Relaxed structures: Fm-3m SrCl2(111) on Cmcm Sr3Sn2O7(100)

5 cells of SrCl2(111) on 3 of Sr3Sn2O7(100), with [1-21] along [01-1]; the film is strained by −0.8% and −4.8% in the plane and +3.9% along its normal. The learned potential PET-MAD placed the film on the substrate, for up to three pairs of terminations. DFT then relaxed up to 6 Å on each side of the interface, with the rest of the substrate held and the rest of the film rigid, and the same atoms of each slab alone.

The interface (50 Cl, 84 O, 24 Sn and 61 Sr atoms), relaxed in r2SCAN+rVV10:
219
Lattice="5.7091 5.7909 0 -11.4182 5.7909 0 0 0 53.76" pbc="T T F"
O 1.438 1.78 6.925
O -7.148 4.007 6.925
O -1.439 4.007 6.925
O -4.271 7.571 6.925
O 1.438 7.571 6.925
O -7.148 9.798 6.925
Sr -1.438 1.554 7.145
Sr -4.279 4.234 7.146
Sr 1.43 4.234 7.146
Sr -7.147 7.345 7.145
Sr -1.438 7.345 7.145
Sr -4.279 10.025 7.146
O -0.008 0.005 8.669
O -8.573 5.782 8.682
O -5.717 5.796 8.669
O -2.864 5.782 8.682
O -0.008 5.796 8.669
O 2.846 5.782 8.682
Sn -7.136 4.35 8.924
Sn -1.427 4.35 8.924
Sn 4.282 4.35 8.924
Sn -9.992 7.228 8.923
Sn -4.283 7.228 8.923
Sn 1.426 7.228 8.923
O -5.704 2.9 9.233
O -2.849 2.887 9.241
O 0.005 2.9 9.233
O -8.558 8.678 9.241
O -5.704 8.69 9.233
O -2.849 8.678 9.241
O -7.136 4.738 10.942
O -1.427 4.738 10.942
O 4.282 4.738 10.942
O -9.997 6.843 10.943
O -4.288 6.843 10.943
O 1.421 6.843 10.943
Sr -1.428 1.466 10.953
Sr -4.278 4.325 10.952
Sr 1.431 4.325 10.952
Sr -7.137 7.257 10.953
Sr -1.428 7.257 10.953
Sr -4.278 10.116 10.952
O -5.709 2.896 12.663
O -2.854 2.896 12.663
O 0 2.896 12.663
O 2.855 2.896 12.663
O -5.709 8.686 12.663
O -2.854 8.686 12.663
Sn -7.136 4.349 12.959
Sn -1.427 4.349 12.959
Sn 4.282 4.349 12.959
Sn -9.991 7.233 12.959
Sn -4.282 7.233 12.959
Sn 1.427 7.233 12.959
O 0 0 13.201
O -8.564 5.791 13.201
O -5.709 5.791 13.201
O -2.854 5.791 13.201
O 0 5.791 13.201
O 2.855 5.791 13.201
Sr -1.427 1.51 14.774
Sr -4.282 4.281 14.774
Sr 1.427 4.281 14.774
Sr -7.136 7.301 14.774
Sr -1.427 7.301 14.774
Sr -4.282 10.072 14.774
O 1.427 1.758 14.985
O -7.136 4.033 14.985
O -1.427 4.033 14.985
O -4.282 7.549 14.985
O 1.427 7.549 14.985
O -7.136 9.824 14.985
O -1.427 1.137 17.157
O -4.282 4.654 17.157
O 1.427 4.654 17.157
O -7.136 6.928 17.157
O -1.427 6.928 17.157
O -4.282 10.445 17.157
Sr -7.136 4.405 17.369
Sr -1.427 4.405 17.369
Sr 4.282 4.405 17.369
Sr -9.991 7.177 17.369
Sr -4.282 7.177 17.369
Sr 1.427 7.177 17.369
O -5.709 2.896 18.942
O -2.854 2.896 18.942
O 0 2.896 18.942
O 2.855 2.896 18.942
O -5.709 8.686 18.942
O -2.854 8.686 18.942
Sn -1.427 1.453 19.184
Sn -4.282 4.338 19.184
Sn 1.427 4.338 19.184
Sn -7.136 7.244 19.184
Sn -1.427 7.244 19.184
Sn -4.282 10.128 19.184
O 0 0 19.479
O -8.564 5.791 19.479
O -5.709 5.791 19.479
O -2.854 5.791 19.479
O 0 5.791 19.479
O 2.855 5.791 19.479
Sr 1.364 1.45 21.183
O -1.38 1.833 21.205
O -4.272 3.974 21.229
O 1.518 3.965 21.195
Sr 4.224 4.334 21.192
Sr -7.17 4.369 21.202
Sr -1.509 4.35 21.184
Sr -4.346 7.229 21.181
Sr 1.376 7.235 21.187
O -7.063 7.579 21.21
O -1.346 7.634 21.202
O -4.225 9.75 21.184
O -0.152 5.611 22.864
O -8.731 5.993 22.927
O -3.036 5.958 22.913
O -5.872 11.378 22.936
O 2.686 6.022 22.953
O -5.879 5.571 23.081
Sn -1.373 1.451 23.23
Sn 1.477 4.352 23.21
Sn -1.373 7.241 23.211
Sn -7.119 7.259 23.246
Sn -4.244 10.124 23.184
Sn -4.243 4.332 23.292
O 0.261 2.681 23.407
O -5.471 8.466 23.384
O -8.292 8.95 23.422
O -2.596 8.899 23.378
O -2.624 3.1 23.479
O 0.251 8.493 23.557
Sr -1.191 4.454 24.981
Sr -4.07 7.224 24.956
Sr -7.077 4.45 25.054
Sr -9.845 7.1 25.058
Sr 1.676 7.129 25.082
Sr -6.917 10.204 25.079
O -1.411 1.106 25.235
O 1.316 4.709 25.19
O -1.576 6.868 25.17
O -7.281 6.963 25.244
O -4.271 10.369 25.184
O -4.248 4.679 25.432
Cl -0.39 8.42 27.594
Cl -4.87 7.6 27.729
Cl -1.292 3.75 27.786
Sr -4.098 4.704 27.861
Cl 3.203 4.858 27.863
Cl -9.48 6.176 27.947
Sr -0.74 1.097 29.018
Sr 0.44 5.749 29.049
Sr -7.503 8.009 29.047
Sr -2.897 9.237 29.104
Cl -3.402 2.007 29.84
Cl -6.538 5.351 29.838
Cl -2.294 6.448 29.866
Cl 1.23 3.071 30.071
Cl -5.594 10.005 30.105
Cl -0.736 1.059 32.012
Cl 0.436 5.714 32.003
Cl -7.551 7.956 32.019
Cl -2.94 9.164 32.019
Cl -4.118 4.521 32.148
Sr -3.354 1.837 33.107
Sr 1.214 2.996 33.107
Sr -6.779 5.312 33.107
Sr -2.212 6.47 33.107
Sr -5.637 9.945 33.107
Cl -1.442 3.786 34.189
Cl 3.125 4.945 34.189
Cl -9.435 6.103 34.189
Cl -4.867 7.261 34.189
Cl -0.3 8.419 34.189
Cl -3.363 1.818 36.202
Cl 1.204 2.976 36.202
Cl -6.788 5.293 36.202
Cl -2.221 6.451 36.202
Cl -5.646 9.925 36.202
Sr -1.451 3.768 37.284
Sr 3.117 4.926 37.284
Sr -9.443 6.084 37.284
Sr -4.876 7.242 37.284
Sr -0.309 8.401 37.284
Cl -0.681 1.084 38.366
Cl -4.106 4.559 38.366
Cl 0.461 5.717 38.366
Cl -7.532 8.033 38.366
Cl -2.964 9.191 38.366
Cl -1.46 3.748 40.379
Cl 3.107 4.906 40.379
Cl -9.453 6.065 40.379
Cl -4.885 7.223 40.379
Cl -0.318 8.381 40.379
Sr -0.689 1.065 41.461
Sr -4.115 4.54 41.461
Sr 0.452 5.698 41.461
Sr -7.54 8.014 41.461
Sr -2.973 9.173 41.461
Cl -3.346 1.853 42.541
Cl 1.222 3.011 42.541
Cl -6.771 5.328 42.541
Cl -2.204 6.486 42.541
Cl -5.629 9.961 42.541
Cl -0.724 0.985 44.533
Cl -4.149 4.46 44.533
Cl 0.418 5.618 44.533
Cl -7.574 7.934 44.533
Cl -3.007 9.093 44.533
Sr -3.377 1.779 45.613
Sr 1.191 2.938 45.613
Sr -6.802 5.254 45.613
Sr -2.235 6.412 45.613
Sr -5.66 9.887 45.613
Cl -1.469 3.715 46.79
Cl 3.099 4.873 46.79
Cl -9.461 6.032 46.79
Cl -4.894 7.19 46.79
Cl -0.327 8.348 46.79

The strained slab of Fm-3m SrCl2(111) alone (50 Cl and 25 Sr atoms), relaxed in r2SCAN+rVV10:
75
Lattice="5.7091 5.7909 0 -11.4182 5.7909 0 0 0 33.6" pbc="T T F"
Cl -1.433 3.793 7.289
Cl 3.131 4.951 7.289
Cl -9.428 6.11 7.292
Cl -4.86 7.269 7.291
Cl -0.295 8.426 7.293
Sr -0.672 1.093 8.477
Sr -4.099 4.567 8.478
Sr 0.469 5.725 8.478
Sr -7.523 8.042 8.478
Sr -2.957 9.199 8.484
Cl -3.324 1.888 9.559
Cl 1.244 3.045 9.56
Cl -6.749 5.361 9.56
Cl -2.183 6.517 9.56
Cl -5.612 9.996 9.561
Cl -2.983 9.146 11.547
Cl -0.698 1.04 11.552
Cl -4.124 4.513 11.553
Cl 0.444 5.673 11.552
Cl -7.549 7.988 11.551
Sr -3.354 1.826 12.629
Sr 1.213 2.984 12.629
Sr -6.78 5.301 12.629
Sr -2.212 6.459 12.629
Sr -5.638 9.934 12.629
Cl -1.442 3.775 13.71
Cl 3.125 4.933 13.71
Cl -9.435 6.091 13.71
Cl -4.868 7.25 13.71
Cl -0.301 8.408 13.71
Cl -3.363 1.807 15.724
Cl 1.204 2.965 15.724
Cl -6.789 5.281 15.724
Cl -2.222 6.439 15.724
Cl -5.647 9.914 15.724
Sr -1.451 3.756 16.805
Sr 3.116 4.915 16.805
Sr -9.444 6.073 16.805
Sr -4.877 7.231 16.805
Sr -0.309 8.389 16.805
Cl -0.681 1.073 17.887
Cl -4.107 4.547 17.887
Cl 0.461 5.705 17.887
Cl -7.532 8.022 17.887
Cl -2.965 9.18 17.887
Cl -1.46 3.737 19.901
Cl 3.107 4.895 19.901
Cl -9.453 6.053 19.901
Cl -4.886 7.212 19.901
Cl -0.318 8.37 19.901
Sr -0.69 1.054 20.983
Sr -4.115 4.529 20.983
Sr 0.452 5.687 20.983
Sr -7.541 8.003 20.983
Sr -2.974 9.161 20.983
Cl -3.346 1.842 22.062
Cl 1.221 3 22.062
Cl -6.772 5.317 22.062
Cl -2.204 6.475 22.062
Cl -5.63 9.949 22.062
Cl -0.724 0.974 24.055
Cl -4.149 4.449 24.055
Cl 0.418 5.607 24.055
Cl -7.575 7.923 24.055
Cl -3.008 9.081 24.055
Sr -3.377 1.768 25.134
Sr 1.19 2.926 25.134
Sr -6.803 5.243 25.134
Sr -2.235 6.401 25.134
Sr -5.661 9.875 25.134
Cl -1.469 3.704 26.311
Cl 3.098 4.862 26.311
Cl -9.462 6.02 26.311
Cl -4.895 7.178 26.311
Cl -0.327 8.336 26.311
